Relaxed surfaces of TlBi4V5W4O32 (P1)

Miller indices refer to the conventional cell with roughly a = 5.1 Å, b = 5.1 Å, c = 23.0 Å, alpha = 84.3°, beta = 85.7°, gamma = 90.0°. A slab's termination, or an adsorbate's site, needn't be the most stable one. Unless it was free, the lattice is the bulk crystal's, which may come from another functional.

A (001) slab (4 Bi, 32 O, 1 Tl, 5 V and 4 W atoms), relaxed in r2SCAN+rVV10 with the first 26 atoms held:
46
Lattice="5.1122 0 0 -0.0011 5.116 0 0 0 35.6955" pbc="T T F"
Bi 2.443 3.398 12.12
V 5.032 0.858 12.237
O 4.157 2.275 12.853
O 0.591 4.896 13.361
O 1.677 2.215 14.131
O 3.097 4.791 14.116
V 2.316 0.891 15.042
Bi 4.921 3.5 15.076
O 1.039 0.136 15.999
O 3.575 1.579 15.973
O 1.082 2.672 16.946
O 3.634 4.169 16.965
Tl 4.901 0.852 17.849
V 2.359 3.395 17.849
O 3.105 2.103 18.732
O 1.61 4.653 18.757
O 0.531 2.075 19.703
O 4.203 4.614 19.726
Bi 2.282 0.84 20.626
V 4.893 3.358 20.656
O 3.571 2.72 21.567
O 0.996 4.141 21.586
O 0.894 1.631 22.343
O 3.504 0.091 22.846
V 4.921 0.961 23.464
Bi 2.385 3.482 23.578
O 1.734 2.361 7.406
O 4.132 3.826 7.429
O 5.085 0.862 8.903
W 1.538 1.879 9.004
W 4.131 4.339 9.029
O 2.551 0.323 9.079
O 0.53 3.437 9.691
O 3.038 2.897 9.858
O 1.251 1.415 11.326
O 4.007 5.01 11.29
O 4.367 2.295 24.373
O 0.766 5.048 24.411
O 2.88 4.08 25.841
O 2.34 1.571 26.003
O 0.338 3.595 26.625
W 1.441 0.059 26.668
W 3.896 2.578 26.697
O 4.914 1.015 26.796
O 1.956 0.063 28.267
O 3.411 2.773 28.294

A (001) slab (8 Bi, 64 O, 2 Tl, 10 V and 8 W atoms), relaxed in r2SCAN+rVV10 with the first 52 atoms held:
92
Lattice="5.1122 0 0 -0.0011 5.116 0 0 0 57.8985" pbc="T T F"
O 1.082 2.672 16.946
O 3.634 4.169 16.965
Tl 4.901 0.852 17.849
V 2.359 3.395 17.849
O 3.105 2.103 18.732
O 1.61 4.653 18.757
O 0.531 2.075 19.703
O 4.203 4.614 19.726
Bi 2.282 0.84 20.626
V 4.893 3.358 20.656
O 3.571 2.72 21.567
O 0.996 4.141 21.586
O 0.894 1.631 22.343
O 3.504 0.091 22.846
V 4.921 0.961 23.464
Bi 2.385 3.482 23.578
O 4.339 2.283 24.368
O 0.788 5.071 24.412
O 2.893 4.063 25.856
O 2.357 1.543 26.111
O 0.373 3.536 26.509
W 1.417 0.022 26.684
W 3.914 2.576 26.707
O 4.909 0.984 26.796
O 3.551 2.862 28.326
O 1.851 5.017 28.302
O 4.201 0.476 29.592
O 1.175 2.236 29.573
O 2.28 4.256 31.099
W 3.887 0.133 31.207
W 1.319 2.647 31.198
O 4.821 3.661 31.424
O 2.83 1.686 31.758
O 0.251 1.156 32.046
O 1.273 3.264 33.49
O 3.585 4.845 33.536
Bi 4.791 1.677 34.323
V 2.266 4.253 34.44
O 1.393 0.554 35.056
O 2.939 3.175 35.564
O 4.025 0.494 36.334
O 0.332 3.071 36.319
V 4.663 4.286 37.245
Bi 2.157 1.78 37.279
O 3.386 3.531 38.202
O 0.81 4.975 38.176
O 3.43 0.951 39.149
O 0.869 2.448 39.168
V 4.707 1.674 40.052
Tl 2.135 4.248 40.052
O 0.341 0.383 40.935
O 3.958 2.933 40.96
O 1.738 2.384 7.405
O 4.149 3.833 7.433
O 5.095 0.875 8.904
W 1.547 1.894 9.002
W 4.14 4.352 9.031
O 2.562 0.339 9.064
O 0.538 3.45 9.7
O 3.045 2.911 9.858
O 1.272 1.414 11.322
O 4.002 5.034 11.284
Bi 2.444 3.401 12.124
V 5.043 0.866 12.227
O 4.188 2.291 12.847
O 0.579 4.883 13.345
O 1.683 2.203 14.127
O 3.091 4.782 14.124
V 2.318 0.887 15.049
Bi 4.919 3.497 15.072
O 1.035 0.137 15.998
O 3.579 1.58 15.975
O 2.88 0.352 41.907
O 1.439 2.897 41.928
Bi 4.633 4.235 42.832
V 2.134 1.64 42.854
O 0.819 1.004 43.773
O 3.354 2.415 43.784
O 3.255 5.015 44.559
O 0.73 3.509 45.053
V 2.154 4.364 45.676
Bi 4.732 1.763 45.777
O 1.608 0.588 46.58
O 3.1 3.321 46.619
O 0.111 2.363 48.044
O 4.683 4.971 48.2
O 2.68 1.881 48.84
W 1.127 0.862 48.901
W 3.784 3.459 48.871
O 2.146 4.416 48.999
O 0.636 1.053 50.497
O 4.304 3.468 50.469
